Relaxed structures from a DFT study of Mo on Si's site in Si (Fd-3m)

They can include metastable forms and reference structures, such as a clean host or a free molecule. Learned potentials proposed many of the starting structures, and made any amorphous part.

A periodic cell (MoSi255, charge -1, net moment 1 μB), relaxed in r2SCAN:
256
Lattice="-10.8885 10.8885 10.8885 10.8885 -10.8885 10.8885 10.8885 10.8885 -10.8885" pbc="T T T"
Si 9.526 9.528 -9.527
Si 10.89 8.169 -8.167
Si 8.164 10.888 -8.166
Si 9.529 6.808 -6.806
Si 14.97 6.804 -6.804
Si 9.526 12.249 -6.804
Si 10.887 5.443 -5.445
Si 8.164 8.166 -5.445
Si 8.163 13.612 -5.445
Si 4.077 4.094 -4.065
Si 9.524 4.082 -4.084
Si 6.803 6.803 -4.084
Si 12.246 6.804 -4.084
Si 9.525 9.525 -4.084
Si 6.797 12.249 -4.09
Si 4.083 14.972 -4.08
Si 5.445 2.724 -2.718
Si 10.887 2.722 -2.722
Si 16.331 2.722 -2.721
Si 8.167 5.446 -2.72
Si 13.61 5.434 -2.733
Si 2.722 5.454 -2.71
Si 5.442 8.166 -2.722
Si 10.89 8.169 -2.721
Si 2.721 10.888 -2.722
Si 8.155 10.889 -2.734
Si 5.443 13.61 -2.721
Si 2.72 16.323 -2.71
Si 4.082 1.361 -1.361
Si 9.534 1.36 -1.353
Si 14.969 1.362 -1.359
Si 1.358 4.085 -1.359
Si 6.805 4.084 -1.359
Si 12.247 4.083 -1.363
Si 4.081 6.813 -1.353
Si 9.528 6.807 -1.36
Si 14.966 6.795 -1.379
Si 1.359 9.529 -1.359
Si 6.804 9.527 -1.364
Si 4.083 12.248 -1.359
Si 9.515 12.245 -1.379
Si 1.361 14.964 -1.353
Si -0.002 0 0
Si 5.444 0 0
Si 10.893 0 0.006
Si 16.326 0 0.006
Si 2.721 2.723 0
Si 8.168 2.723 0.002
Si 13.609 2.725 0.001
Si -0.002 5.445 0.002
Si 5.444 5.447 0.002
Si 10.892 5.447 0.001
Si 2.721 8.172 0.006
Si 8.168 8.171 0.001
Si 5.446 10.888 0.001
Si 2.721 13.605 0.005
Si -0.002 16.33 0.002
Si 4.081 -1.36 1.361
Si 9.528 -1.363 1.363
Si 14.968 -1.363 1.364
Si 1.361 1.36 1.361
Si 6.805 1.361 1.361
Si 12.251 1.363 1.364
Si 17.69 1.362 1.363
Si -1.359 4.08 1.363
Si 4.082 4.084 1.361
Si 9.528 4.085 1.361
Si 14.969 4.088 1.362
Si 1.358 6.807 1.363
Si 6.806 6.807 1.361
Si 12.253 6.811 1.357
Si 4.084 9.53 1.364
Si 9.531 9.533 1.356
Si 1.358 12.247 1.364
Si 6.809 12.248 1.362
Si 4.083 14.969 1.363
Si 1.36 17.693 1.361
Si 5.441 -2.72 2.723
Si 16.33 -2.725 2.723
Si 2.721 0 2.723
Si 8.167 0 2.723
Si 13.609 0 2.723
Si 0.001 2.72 2.723
Si 5.441 2.72 2.722
Si 10.889 2.725 2.723
Si 16.33 2.725 2.722
Si -2.718 5.439 2.723
Si 2.721 5.446 2.723
Si 8.16 5.439 2.723
Si 13.609 5.451 2.723
Si -0.004 8.168 2.722
Si 5.446 8.168 2.723
Si 10.878 8.157 2.713
Si 2.721 10.889 2.723
Si 8.172 10.889 2.723
Si -0.004 13.609 2.723
Si 5.446 13.609 2.722
Si -2.718 16.338 2.723
Si 2.721 16.331 2.723
Si 9.528 -4.085 4.085
Si 1.361 -1.36 4.084
Si 6.805 -1.361 4.084
Si 12.251 -1.363 4.081
Si 17.691 -1.363 4.082
Si 4.081 1.36 4.084
Si 9.528 1.362 4.082
Si 14.968 1.363 4.081
Si -4.086 4.085 4.085
Si 1.36 4.084 4.084
Si 6.801 4.08 4.082
Si 12.25 4.088 4.084
Si -1.364 6.807 4.085
Si 4.083 6.807 4.083
Si 9.521 6.8 4.078
Si -4.089 9.533 4.089
Si 1.358 9.53 4.082
Si 6.809 9.529 4.084
Si 12.212 9.491 4.107
Si -1.367 12.248 4.084
Si 4.084 12.247 4.082
Si -4.079 14.977 4.078
Si 1.359 14.97 4.083
Si 2.721 -2.723 5.445
Si 8.168 -2.723 5.443
Si 13.609 -2.725 5.445
Si -0.002 0 5.445
Si 5.444 0 5.445
Si 10.893 0 5.44
Si 16.326 0 5.44
Si 2.721 2.723 5.445
Si 8.166 2.723 5.444
Si 13.61 2.725 5.445
Si -0.002 5.447 5.443
Si 5.444 5.445 5.444
Si 10.889 5.449 5.446
Si 16.327 5.447 5.444
Si -2.726 8.171 5.444
Si 2.721 8.172 5.44
Si 8.17 8.168 5.446
Si -0.004 10.888 5.445
Si 5.446 10.889 5.445
Si -2.728 13.609 5.446
Si 2.721 13.605 5.44
Si 8.168 13.606 5.444
Si -5.447 16.328 5.446
Si 5.444 16.33 5.443
Si 13.602 8.157 5.462
Si -5.436 10.897 5.462
Si 10.878 10.88 5.463
Si 9.528 -6.807 6.806
Si 6.805 -4.084 6.804
Si 12.247 -4.083 6.809
Si 4.082 -1.361 6.806
Si 9.534 -1.36 6.799
Si 14.969 -1.362 6.805
Si 1.36 1.361 6.806
Si 6.806 1.363 6.805
Si 12.25 1.362 6.805
Si -1.363 4.084 6.804
Si 4.084 4.085 6.805
Si 9.528 4.086 6.804
Si -4.086 6.807 6.805
Si 1.361 6.813 6.799
Si 6.806 6.807 6.805
Si 12.253 6.795 6.824
Si -6.807 9.528 6.807
Si -1.362 9.526 6.809
Si 4.083 9.529 6.805
Si 9.515 9.532 6.824
Si -4.073 12.245 6.824
Si 1.359 12.248 6.805
Si 6.804 12.251 6.809
Si 4.081 14.964 6.799
Si 8.167 -5.446 8.166
Si 5.445 -2.724 8.163
Si 10.887 -2.722 8.167
Si 2.721 0 8.167
Si 8.175 -0.001 8.155
Si -0.003 2.724 8.163
Si 5.44 2.719 8.168
Si 10.888 2.722 8.166
Si -2.725 5.445 8.166
Si 8.164 5.443 8.168
Si 2.72 5.454 8.155
Si -5.448 8.169 8.166
Si -0.001 8.166 8.168
Si 5.443 8.167 8.166
Si 10.886 8.165 8.17
Si -8.167 10.889 8.167
Si -2.713 10.889 8.179
Si 2.721 10.889 8.167
Si 8.155 10.888 8.179
Si 9.524 -9.525 9.529
Si 6.803 -6.803 9.529
Si 9.524 -4.082 9.529
Si 1.361 -1.36 9.527
Si 6.815 -1.357 9.51
Si 4.082 1.36 9.527
Si 9.526 1.362 9.525
Si -4.082 4.082 9.529
Si 1.364 4.094 9.51
Si 6.802 4.081 9.528
Si -6.804 6.804 9.529
Si -1.361 6.803 9.529
Si 4.083 6.805 9.525
Si 9.526 6.804 9.529
Si -9.528 9.528 9.528
Si -4.082 9.525 9.529
Si 1.361 9.526 9.529
Si 6.797 9.528 9.535
Si 8.164 -8.166 10.89
Si 5.441 -5.439 10.888
Si 2.729 -2.731 10.872
Si 8.16 -2.72 10.887
Si -0.01 0.009 10.871
Si 5.452 -0.009 10.872
Si 10.885 0 10.889
Si -2.718 2.72 10.888
Si 2.713 2.731 10.871
Si 8.162 2.718 10.89
Si -5.445 5.443 10.89
Si 0.001 5.439 10.888
Si 5.439 5.441 10.889
Si -8.167 8.165 10.888
Si -2.722 8.166 10.89
Si 2.721 8.163 10.889
Si 8.163 8.165 10.891
Si 4.118 -1.397 12.228
Si 1.324 1.398 12.227
Si 6.799 1.356 12.245
Si 4.077 4.078 12.245
Si 9.524 4.081 12.249
Si 6.802 6.803 12.249
Si 6.81 -4.089 12.256
Si 9.521 -1.36 12.25
Si -1.368 4.089 12.256
Si -4.088 6.808 12.251
Si 1.361 6.8 12.25
Si 5.453 -2.732 13.621
Mo 2.72 0 13.611
Si 8.158 0 13.611
Si -0.011 2.732 13.621
Si 5.453 2.732 13.602
Si -2.728 5.449 13.611
Si 2.721 5.437 13.611
Si 0.001 8.163 13.611
Si 4.077 -4.078 14.977
Si -1.357 1.356 14.977
Si 4.118 1.397 14.994
Si -4.082 4.081 14.973
Si 1.365 4.078 14.977
Si 4.081 6.8 14.972
Si 0.003 5.441 16.333
Si 2.729 2.731 16.351
Si 1.36 1.36 17.695
Si 0.002 2.719 19.055
